Relaxed crystal structures

Ni2Zn2Ga (P-3m1), relaxed in r2SCAN:
{"group": "P-3m1", "cell": {"a": 3.982, "c": 4.907}, "sites": [["Ni", "2d", "1/3", "2/3", 0.1319], ["Ga", "1a", 0, 0, 0], ["Zn", "2d", "1/3", "2/3", 0.6318]]}

Ni2Be2Ga (I4/mmm), relaxed in r2SCAN:
{"group": "I4/mmm", "cell": {"a": 2.767, "c": 12.958}, "sites": [["Ni", "4e", 0, 0, 0.3858], ["Ga", "2a", 0, 0, 0], ["Be", "4e", 0, 0, 0.2053]]}

Ni2GaAl2 (P3m1), relaxed in r2SCAN:
{"group": "P3m1", "cell": {"a": 4.01, "c": 4.838}, "sites": [["Ni", "1b", "1/3", "2/3", 0.149], ["Ni", "1c", "2/3", "1/3", 0.8623], ["Al", "1a", 0, 0, 0.0006], ["Ga", "1b", "1/3", "2/3", 0.6488], ["Al", "1c", "2/3", "1/3", 0.3597]]}

Cu2Zn2Ga (P-3m1), relaxed in r2SCAN:
{"group": "P-3m1", "cell": {"a": 4.064, "c": 4.987}, "sites": [["Cu", "2d", "1/3", "2/3", 0.1346], ["Ga", "1a", 0, 0, 0], ["Zn", "2d", "1/3", "2/3", 0.6286]]}

Cu2Zn2Ga (P3m1), relaxed in r2SCAN:
{"group": "P3m1", "cell": {"a": 4.082, "c": 4.924}, "sites": [["Cu", "1b", "1/3", "2/3", 0.14], ["Cu", "1c", "2/3", "1/3", 0.8624], ["Zn", "1a", 0, 0, 0.0143], ["Ga", "1b", "1/3", "2/3", 0.6378], ["Zn", "1c", "2/3", "1/3", 0.3643]]}

Ni2GaAl2 (I4mm), relaxed in r2SCAN:
{"group": "I4mm", "cell": {"a": 2.998, "c": 13.895}, "sites": [["Ni", "2a", 0, 0, 0.595], ["Ni", "2a", 0, 0, 0.39], ["Al", "2a", 0, 0, -0.0077], ["Ga", "2a", 0, 0, 0.1834], ["Al", "2a", 0, 0, 0.8012]]}

Ni2GaAl2 (P-3m1), relaxed in r2SCAN:
{"group": "P-3m1", "cell": {"a": 4.01, "c": 9.676}, "sites": [["Ni", "2d", "1/3", "2/3", 0.072], ["Ni", "2d", "1/3", "2/3", 0.5715], ["Al", "1a", 0, 0, 0], ["Al", "1b", 0, 0, 0.5], ["Ga", "2d", "1/3", "2/3", 0.3219], ["Al", "2d", "1/3", "2/3", 0.8227]]}
